Relaxed crystal structures

Ce4Os3 (C2/m), relaxed in r2SCAN:
{"group": "C2/m", "cell": {"a": 8.487, "b": 13.917, "c": 6.008, "beta": 119.23}, "sites": [["Ce", "4g", 0, 0.1659, 0], ["Ce", "4i", 0.3446, 0, 0.2282], ["Ce", "8j", 0.2422, 0.3673, 0.3202], ["Os", "4i", -0.0039, 0, 0.2545], ["Os", "8j", 0.1111, 0.301, 0.7482]]}

CeOs2 (Fd-3m), relaxed in r2SCAN:
{"group": "Fd-3m", "origin": 2, "cell": {"a": 7.591}, "sites": [["Ce", "8b", 0.375, 0.375, 0.375], ["Os", "16c", 0, 0, 0]]}

CeIr2 (Fd-3m), no spin, relaxed in r2SCAN:
{"group": "Fd-3m", "origin": 2, "cell": {"a": 7.581}, "sites": [["Ce", "8b", 0.375, 0.375, 0.375], ["Ir", "16c", 0, 0, 0]]}

CeOsIr (Imma), relaxed in r2SCAN:
{"group": "Imma", "cell": {"a": 5.475, "b": 5.037, "c": 7.938}, "sites": [["Ce", "4e", 0, 0.25, 0.1223], ["Os", "4b", 0, 0, 0.5], ["Ir", "4d", 0.25, 0.25, 0.75]]}

Ce2ReN3 (Immm), relaxed in r2SCAN:
{"group": "Immm", "cell": {"a": 3.83, "b": 3.452, "c": 12.771}, "sites": [["Ce", "4i", 0, 0, 0.3498], ["Re", "2a", 0, 0, 0], ["N", "4i", 0, 0, 0.1674], ["N", "2b", 0.5, 0, 0]]}

CeBN (Cmcm), relaxed in r2SCAN:
{"group": "Cmcm", "cell": {"a": 3.719, "b": 12.1, "c": 3.383}, "sites": [["Ce", "4c", 0, 0.1405, 0.25], ["B", "4c", 0, 0.4645, 0.25], ["N", "4c", 0, 0.3414, 0.25]]}

CeBN (Cmcm), no spin, relaxed in r2SCAN:
{"group": "Cmcm", "cell": {"a": 3.715, "b": 12.083, "c": 3.384}, "sites": [["Ce", "4c", 0, 0.1402, 0.25], ["B", "4c", 0, 0.4644, 0.25], ["N", "4c", 0, 0.3412, 0.25]]}

Ce2ReOs3 (P63/mmc), relaxed in r2SCAN:
{"group": "P6_3/mmc", "cell": {"a": 5.581, "c": 8.141}, "sites": [["Ce", "4f", "1/3", "2/3", 0.0726], ["Re", "2a", 0, 0, 0], ["Os", "6h", 0.8303, 0.6606, 0.25]]}

Ce2ReIr3 (P63/mmc), no spin, relaxed in r2SCAN:
{"group": "P6_3/mmc", "cell": {"a": 5.474, "c": 8.453}, "sites": [["Ce", "4f", "1/3", "2/3", 0.0734], ["Re", "2a", 0, 0, 0], ["Ir", "6h", 0.8313, 0.6626, 0.25]]}

CeOs2 (P63/mmc), relaxed in r2SCAN:
{"group": "P6_3/mmc", "cell": {"a": 5.328, "c": 17.784}, "sites": [["Ce", "4e", 0, 0, 0.0895], ["Ce", "4f", "1/3", "2/3", 0.8436], ["Os", "4f", "1/3", "2/3", 0.1268], ["Os", "6g", 0.5, 0, 0], ["Os", "6h", 0.1626, 0.3252, 0.25]]}
